Relaxed structures from a DFT study of P on Ga's site at the As core of the 90° Shockley partial in GaAs (F-43m)

They can include metastable forms and reference structures, such as a clean host or a free molecule. Learned potentials proposed many of the starting structures, and made any amorphous part.

The defect in the dipole's cell (As288Ga287P, charge +2), relaxed in r2SCAN:
576
Lattice="19.6274 -19.6999 0.0151 21.968 19.6999 -0.0305 0 0 16.0337" pbc="T T T"
As 20.438 -16.822 0.019
Ga 22.728 -15.989 0.018
As 15.678 -13.531 0.015
As 22.624 -13.537 0.011
Ga 18 -12.709 0.018
As 10.987 -10.28 0.032
As 17.968 -10.25 0.012
Ga 13.313 -9.428 0.005
Ga 20.287 -9.432 0.007
As 20.32 -6.974 0.004
Ga 22.638 -6.152 -0.002
Ga 29.49 -6.216 0.007
Ga 8.602 -6.134 0.021
Ga 15.7 -6.148 0.004
As 36.199 -3.76 -0.002
As 8.511 -3.669 0.024
As 15.823 -3.688 0
Ga 3.81 -2.871 0.023
Ga 18.184 -2.871 0
As 18.52 -0.425 -0.002
As 38.157 -0.435 -0.013
Ga 1.095 0.421 0.04
As 21.141 2.876 -0.011
As 14.354 3.002 -0.005
Ga 37.74 3.714 -0.011
Ga 16.645 3.757 -0.007
As 30.605 6.092 0.025
As 16.711 6.19 0
As 23.583 6.166 -0.009
Ga 32.951 6.922 0.018
Ga 19.006 6.998 -0.009
Ga 25.915 6.973 -0.005
As 19.023 9.444 -0.004
As 25.95 9.436 -0.004
Ga 14.431 10.211 0.018
Ga 21.32 10.272 -0.006
Ga 28.276 10.252 0.01
As 21.278 12.73 -0.005
As 28.251 12.72 -0.003
Ga 16.673 13.496 -0.009
Ga 23.583 13.545 -0.007
As 23.469 16.004 -0.01
Ga 18.827 16.81 -0.009
As 3.452 -0.418 0.082
Ga 7.902 0.423 0.073
Ga 30.583 3.607 0.058
As 14.399 12.648 0.054
Ga 31.828 -3.047 0.173
Ga 13.9 0.619 0.245
As 32.36 -0.674 0.605
Ga 11.625 0.618 1.336
As 12.234 -3.58 1.866
As 28.745 -0.486 1.931
As 34.467 -0.465 1.87
Ga 24.324 0.427 1.921
As 10.969 2.936 1.905
Ga 8.705 7.016 1.949
As 16.989 -16.78 2.016
Ga 19.303 -15.974 2.024
As 19.177 -13.525 2.018
As 26.048 -13.501 1.992
Ga 14.468 -12.758 2.021
Ga 21.48 -12.706 2.013
As 14.465 -10.273 2.016
As 21.44 -10.254 2.009
As 28.307 -10.256 1.987
Ga 30.616 -9.503 1.996
Ga 9.82 -9.409 2.033
Ga 16.8 -9.44 2.019
Ga 23.741 -9.43 2.006
As 30.603 -7.079 1.997
As 16.838 -6.97 2.021
As 23.764 -6.98 2.002
As 9.83 -6.914 2.021
Ga 19.175 -6.155 2.011
Ga 26.068 -6.177 1.995
Ga 12.176 -6.069 1.952
As 5.027 -3.677 2.031
As 19.3 -3.693 2.014
As 26.153 -3.723 1.989
Ga 21.638 -2.858 1.996
Ga 28.455 -2.941 1.995
Ga 35.035 -2.855 1.953
Ga 14.671 -2.826 1.984
As 21.964 -0.41 1.975
Ga 17.482 0.431 2.018
Ga 39.246 0.482 1.958
As 4.246 2.876 2.006
As 17.715 2.88 1.999
As 24.635 2.873 1.977
Ga 34.13 3.463 1.959
Ga 20.024 3.709 1.995
Ga 27.01 3.665 1.983
Ga 6.496 3.764 1.966
Ga 13.216 3.826 1.976
As 34.118 6.004 2.02
As 27.089 6.135 1.993
As 13.271 6.242 2.001
As 20.128 6.162 1.996
Ga 29.438 6.934 2.032
Ga 15.578 6.991 2.006
Ga 22.438 6.991 1.996
As 15.581 9.426 2.018
As 22.473 9.45 1.998
As 29.465 9.423 2.013
Ga 17.872 10.247 1.999
Ga 24.789 10.268 1.999
As 17.83 12.695 1.992
As 24.763 12.73 1.997
Ga 20.112 13.536 2.001
Ga 27.081 13.559 2.004
As 19.996 15.999 1.996
Ga 22.281 16.821 1.994
As 21.942 19.281 2.02
Ga 32.886 -6.289 2.095
Ga 7.347 -2.813 2.066
As 15.177 -0.406 2.065
Ga 4.645 0.432 2.066
As 31.686 2.732 2.106
As 32.848 -3.865 2.199
As 7.033 -0.356 2.203
Ga 31.011 0.35 2.357
As 11.758 -0.371 3.674
As 36.204 -3.74 3.937
Ga 11.17 -2.772 3.922
Ga 27.635 0.401 3.895
Ga 9.862 3.814 3.937
As 9.849 6.24 3.947
As 20.452 -16.814 4.03
Ga 22.739 -15.982 4.024
As 15.691 -13.519 4.025
As 22.624 -13.535 4.019
Ga 18.017 -12.706 4.024
Ga 24.913 -12.713 4.01
As 10.986 -10.281 4.029
As 17.976 -10.251 4.019
As 24.868 -10.27 4.008
Ga 27.163 -9.473 3.996
Ga 13.305 -9.4 4.011
Ga 20.294 -9.434 4.014
As 20.326 -6.978 4.01
As 27.159 -7.041 3.999
As 13.324 -6.909 3.99
Ga 29.468 -6.329 3.999
Ga 22.639 -6.151 4.004
Ga 15.679 -6.118 4.022
Ga 8.674 -6.027 4.03
As 29.459 -3.915 3.985
As 22.753 -3.696 3.999
As 15.773 -3.648 4.031
As 8.695 -3.514 4.034
Ga 3.794 -2.885 4.025
Ga 18.155 -2.853 4.013
Ga 25.068 -2.876 3.99
As 3.466 -0.426 4.025
As 25.334 -0.423 3.966
As 38.179 -0.387 4.019
Ga 1.145 0.437 4.013
Ga 20.86 0.428 4.006
As 28.147 2.823 4.011
As 35.473 2.813 4.01
As 14.293 2.885 3.963
As 21.151 2.877 3.995
As 7.579 2.993 3.993
Ga 16.59 3.699 4
Ga 23.487 3.707 3.985
Ga 37.804 3.738 4.006
As 16.685 6.15 4.008
As 23.596 6.167 3.993
Ga 32.947 6.921 4.005
Ga 12.141 7.026 4.003
Ga 18.986 6.973 4
Ga 25.928 6.985 3.994
As 19.012 9.425 4
As 12.131 9.45 4.003
As 25.97 9.455 3.998
Ga 14.441 10.206 4.029
Ga 21.311 10.256 4.001
Ga 28.302 10.289 4.008
As 21.274 12.714 4
As 28.307 12.776 4.001
Ga 16.683 13.503 3.99
Ga 23.578 13.53 3.998
As 23.463 15.986 3.992
Ga 18.827 16.787 4.011
As 18.503 -0.406 4.059
Ga 14.062 0.422 4.059
Ga 30.57 3.602 4.102
As 30.599 6.088 4.062
As 14.421 12.635 4.06
Ga 31.674 -3.042 4.199
Ga 8.055 0.608 4.265
As 31.166 -0.635 4.71
P 36.41 0.899 5.002
Ga 10.327 0.612 5.359
As 28.867 -0.619 5.74
As 34.794 -0.487 5.899
As 10.948 2.932 5.918
As 17.018 -16.811 6.041
Ga 19.309 -15.969 6.041
As 19.179 -13.521 6.033
As 26.05 -13.498 6.027
Ga 14.519 -12.698 6.034
Ga 21.482 -12.706 6.027
As 21.438 -10.255 6.021
As 28.315 -10.25 6
As 14.488 -10.233 6.015
Ga 30.617 -9.472 6.024
Ga 9.82 -9.413 6.031
Ga 16.819 -9.422 6.021
Ga 23.739 -9.434 6.011
As 16.853 -6.963 6.013
As 23.757 -6.986 6.01
As 30.612 -7.042 6.027
As 9.83 -6.918 6.032
Ga 19.185 -6.15 6.013
Ga 26.062 -6.197 6.004
Ga 12.173 -6.068 6.013
As 26.128 -3.751 6.001
As 5.005 -3.702 6.022
As 19.308 -3.693 6.007
As 12.226 -3.575 6.008
Ga 28.429 -3.021 5.968
Ga 35.128 -2.992 5.965
Ga 21.644 -2.862 6.004
Ga 7.319 -2.837 6.021
As 21.964 -0.413 6.007
Ga 24.287 0.442 5.985
Ga 39.39 0.441 6.007
As 4.241 2.888 6.018
As 17.698 2.871 6.007
As 24.617 2.885 5.998
Ga 13.238 3.732 5.973
Ga 20.018 3.697 5.998
Ga 26.977 3.698 5.987
Ga 6.506 3.766 6.024
As 34.169 6.15 6.014
As 13.261 6.175 5.991
As 20.125 6.155 6.003
As 27.077 6.158 6.006
Ga 8.713 7.014 5.968
Ga 15.56 6.972 6.012
Ga 22.438 6.981 5.998
Ga 29.423 6.962 6.039
As 15.577 9.412 6.029
As 22.471 9.44 6.003
As 29.458 9.441 6.02
Ga 17.869 10.24 6.001
Ga 24.788 10.255 6.003
As 17.835 12.691 5.992
As 24.755 12.717 6.002
Ga 20.121 13.531 6.004
Ga 27.073 13.538 6.001
As 20.017 15.994 6.006
Ga 22.311 16.816 6.003
As 22.074 19.277 6.015
Ga 32.909 -6.271 6.076
As 32.882 -3.828 6.142
Ga 14.636 -2.796 6.057
As 6.79 -0.414 6.106
Ga 4.493 0.437 6.053
Ga 17.332 0.429 6.063
As 31.923 2.859 6.126
Ga 34.275 3.691 6.063
As 14.933 -0.343 6.194
Ga 32.538 0.489 6.396
As 10.193 -0.401 7.682
Ga 10.829 -2.8 7.924
As 25.492 -0.418 7.921
Ga 35.903 0.332 7.946
Ga 27.888 0.418 7.87
Ga 9.875 3.782 7.936
As 20.457 -16.818 8.047
Ga 22.742 -15.983 8.043
As 15.687 -13.541 8.037
As 22.633 -13.53 8.03
Ga 18.005 -12.707 8.037
Ga 24.912 -12.67 8.02
As 10.984 -10.262 8.041
As 17.971 -10.248 8.03
As 24.883 -10.23 8.016
Ga 13.315 -9.421 8.022
Ga 20.29 -9.43 8.025
Ga 27.186 -9.431 8.004
As 20.323 -6.971 8.022
As 27.204 -6.986 8.009
As 13.353 -6.947 7.997
Ga 29.508 -6.198 8.024
Ga 8.601 -6.133 8.037
Ga 15.701 -6.145 8.021
Ga 22.64 -6.149 8.015
As 36.24 -3.778 7.997
As 8.51 -3.669 8.041
As 15.823 -3.686 8.017
As 22.758 -3.689 8.01
As 29.566 -3.741 8.009
Ga 3.822 -2.876 8.042
Ga 18.183 -2.87 8.017
Ga 25.079 -2.861 7.998
As 18.519 -0.424 8.015
As 38.24 -0.428 7.983
Ga 20.845 0.431 7.996
As 35.464 2.792 8.036
As 7.629 2.891 8.009
As 21.14 2.878 8.006
As 28.185 2.856 7.966
As 14.353 3.002 8.011
Ga 23.474 3.713 8.001
Ga 37.772 3.698 8.013
Ga 16.644 3.757 8.008
As 30.604 6.104 8.04
As 9.843 6.211 7.966
As 16.711 6.19 8.015
As 23.583 6.168 8.008
Ga 32.944 6.948 8.022
Ga 12.142 6.988 7.993
Ga 19.005 7.001 8.006
Ga 25.914 6.976 8.012
As 12.136 9.416 7.999
As 19.022 9.449 8.009
As 25.949 9.437 8.014
Ga 14.433 10.213 8.033
Ga 21.322 10.268 8.008
Ga 28.276 10.253 8.025
As 21.284 12.724 8.01
As 28.25 12.721 8.014
Ga 16.692 13.474 7.999
Ga 23.59 13.538 8.011
As 23.483 15.994 8.011
Ga 18.865 16.812 8.014
As 3.501 -0.417 8.105
Ga 1.164 0.431 8.079
Ga 7.899 0.425 8.098
Ga 30.588 3.621 8.09
As 14.407 12.653 8.07
Ga 31.878 -3.013 8.206
Ga 13.899 0.62 8.261
As 32.449 -0.622 8.69
Ga 11.623 0.617 9.357
As 34.696 -0.631 9.823
As 12.234 -3.579 9.883
As 28.774 -0.476 9.934
Ga 24.321 0.43 9.936
As 10.969 2.935 9.923
As 16.996 -16.817 10.043
Ga 19.297 -15.98 10.046
As 19.175 -13.53 10.037
As 26.048 -13.501 10.011
Ga 14.475 -12.749 10.038
Ga 21.478 -12.707 10.031
As 14.468 -10.266 10.031
As 21.441 -10.255 10.026
As 28.307 -10.257 10.005
Ga 30.616 -9.508 10.013
Ga 9.818 -9.404 10.049
Ga 16.801 -9.435 10.036
Ga 23.742 -9.429 10.023
As 30.603 -7.084 10.013
As 16.839 -6.966 10.038
As 23.767 -6.978 10.018
As 9.829 -6.91 10.038
Ga 19.176 -6.153 10.028
Ga 26.072 -6.172 10.01
Ga 12.176 -6.067 9.969
As 19.3 -3.691 10.03
As 26.162 -3.716 10.001
Ga 35.097 -3.044 10.022
Ga 21.637 -2.857 10.011
Ga 28.468 -2.935 10.009
Ga 14.671 -2.825 10.001
As 21.963 -0.408 9.991
Ga 17.482 0.431 10.034
Ga 39.281 0.432 10.012
As 4.248 2.874 10.033
As 17.714 2.881 10.015
As 24.635 2.876 9.993
Ga 34.162 3.566 10.019
Ga 20.022 3.711 10.011
Ga 27.01 3.669 10.001
Ga 6.496 3.765 9.989
Ga 13.215 3.826 9.993
As 27.089 6.138 10.01
As 34.106 6.066 10.016
As 13.271 6.241 10.017
As 20.127 6.165 10.013
Ga 8.705 7.015 9.967
Ga 15.578 6.989 10.021
Ga 22.438 6.993 10.014
As 15.582 9.423 10.032
As 29.463 9.427 10.03
As 22.472 9.45 10.016
Ga 17.873 10.247 10.017
Ga 24.789 10.268 10.018
As 17.833 12.694 10.016
As 24.763 12.729 10.02
Ga 20.119 13.527 10.016
Ga 27.082 13.557 10.024
As 20.011 15.981 10.015
Ga 22.292 16.816 10.011
As 21.979 19.275 10.02
Ga 32.887 -6.308 10.116
As 5.027 -3.679 10.055
Ga 7.348 -2.814 10.088
As 15.177 -0.405 10.081
Ga 4.655 0.431 10.103
As 31.71 2.768 10.134
Ga 29.437 6.94 10.052
As 32.846 -3.88 10.23
As 7.039 -0.356 10.232
Ga 31.021 0.394 10.412
As 11.762 -0.372 11.691
Ga 11.172 -2.772 11.94
Ga 27.641 0.401 11.9
Ga 35.697 0.421 11.942
Ga 22.731 -15.986 12.046
As 15.679 -13.543 12.039
As 22.618 -13.54 12.036
Ga 18 -12.716 12.038
Ga 24.908 -12.716 12.028
As 10.984 -10.272 12.046
As 17.972 -10.258 12.034
As 24.864 -10.273 12.025
Ga 27.159 -9.478 12.013
Ga 13.305 -9.397 12.027
Ga 20.29 -9.439 12.03
As 20.325 -6.981 12.026
As 27.153 -7.046 12.014
As 13.324 -6.906 12.006
Ga 29.463 -6.34 12.017
Ga 22.637 -6.153 12.019
Ga 15.679 -6.116 12.039
As 29.453 -3.926 11.997
As 36.231 -3.771 12.042
As 22.752 -3.697 12.012
As 15.773 -3.647 12.048
Ga 3.788 -2.885 12.048
Ga 18.155 -2.852 12.03
Ga 25.067 -2.876 12.001
As 25.338 -0.422 11.975
As 38.079 -0.431 11.952
Ga 1.119 0.425 12.044
Ga 20.86 0.429 12.023
As 28.147 2.824 12.026
As 14.293 2.884 11.98
As 21.15 2.878 12.011
As 35.42 2.859 12.013
As 7.58 2.991 12.012
Ga 16.59 3.699 12.017
Ga 23.486 3.708 12.002
Ga 37.758 3.7 12.004
Ga 9.862 3.811 11.956
As 16.684 6.15 12.025
As 9.848 6.236 11.964
As 23.595 6.169 12.011
Ga 32.941 6.935 12.028
Ga 12.14 7.021 12.019
Ga 18.985 6.974 12.018
Ga 25.928 6.985 12.013
As 12.129 9.444 12.021
As 19.01 9.426 12.021
As 25.97 9.455 12.018
Ga 14.44 10.194 12.045
Ga 21.31 10.256 12.021
Ga 28.302 10.29 12.028
As 21.271 12.712 12.023
As 28.306 12.776 12.022
Ga 16.687 13.482 12.03
Ga 23.574 13.532 12.02
As 23.457 15.989 12.019
Ga 18.845 16.817 12.009
As 20.443 -16.822 12.052
Ga 8.674 -6.028 12.051
As 8.695 -3.514 12.056
As 3.449 -0.428 12.052
As 18.502 -0.405 12.076
Ga 14.063 0.42 12.076
Ga 30.57 3.606 12.131
As 30.597 6.092 12.08
As 14.421 12.62 12.079
Ga 31.664 -3.055 12.233
Ga 8.057 0.607 12.296
As 31.146 -0.648 12.718
Ga 10.323 0.61 13.371
As 28.852 -0.631 13.75
As 10.95 2.928 13.935
As 16.958 -16.823 14.047
Ga 19.27 -15.993 14.05
As 19.16 -13.54 14.046
As 26.045 -13.502 14.044
Ga 14.507 -12.705 14.04
Ga 21.467 -12.72 14.042
As 21.429 -10.266 14.037
As 28.307 -10.26 14.017
As 14.484 -10.238 14.029
Ga 30.609 -9.485 14.041
Ga 16.815 -9.426 14.036
Ga 23.73 -9.443 14.027
As 30.597 -7.06 14.045
As 16.851 -6.965 14.029
As 23.75 -6.994 14.026
Ga 19.184 -6.152 14.029
Ga 26.055 -6.205 14.02
Ga 12.174 -6.07 14.031
As 26.115 -3.759 14.013
As 5.001 -3.702 14.043
As 19.308 -3.694 14.023
As 12.227 -3.576 14.026
Ga 28.415 -3.034 13.979
Ga 21.645 -2.863 14.019
Ga 35.066 -2.942 14.025
Ga 7.314 -2.834 14.04
As 34.769 -0.485 13.963
As 21.966 -0.415 14.021
Ga 24.29 0.439 13.997
Ga 39.214 0.42 13.989
As 4.238 2.883 14.036
As 17.698 2.871 14.024
As 24.615 2.883 14.013
Ga 13.238 3.73 13.99
Ga 20.018 3.697 14.014
Ga 26.975 3.694 14.003
Ga 34.23 3.683 14.049
Ga 6.502 3.763 14.04
As 34.156 6.143 14.031
As 13.26 6.172 14.009
As 20.124 6.155 14.02
As 27.079 6.155 14.024
Ga 8.708 7.007 13.984
Ga 15.559 6.969 14.03
Ga 22.437 6.982 14.017
As 15.575 9.407 14.048
As 22.469 9.441 14.023
As 29.459 9.44 14.039
Ga 17.867 10.235 14.026
Ga 24.786 10.256 14.022
As 17.831 12.682 14.03
As 24.752 12.718 14.022
Ga 20.11 13.536 14.023
Ga 27.07 13.538 14.02
As 19.997 15.994 14.022
Ga 22.28 16.827 14.02
As 21.955 19.285 14.011
Ga 9.822 -9.418 14.055
As 9.831 -6.921 14.052
Ga 32.893 -6.297 14.09
Ga 14.637 -2.796 14.075
As 6.775 -0.414 14.126
Ga 4.478 0.43 14.077
Ga 17.332 0.429 14.08
As 31.903 2.814 14.139
Ga 29.425 6.962 14.061
As 32.857 -3.872 14.161
As 14.934 -0.343 14.212
Ga 32.521 0.422 14.412
As 10.196 -0.4 15.694
Ga 10.829 -2.799 15.941
As 25.489 -0.424 15.936
Ga 27.885 0.409 15.889
Ga 24.905 -12.678 16.036
As 24.875 -10.239 16.033
Ga 27.177 -9.442 16.021
As 13.353 -6.951 16.015
As 27.189 -7 16.026
As 29.528 -3.768 16.023
As 22.755 -3.691 16.027
Ga 25.076 -2.866 16.015
Ga 35.811 0.317 16.017
Ga 20.847 0.429 16.012
As 28.179 2.848 15.983
As 35.447 2.789 16.011
As 7.631 2.889 16.022
Ga 23.475 3.711 16.017
Ga 9.876 3.781 15.951
As 9.842 6.21 15.983
Ga 12.141 6.986 16.01
As 12.134 9.414 16.016
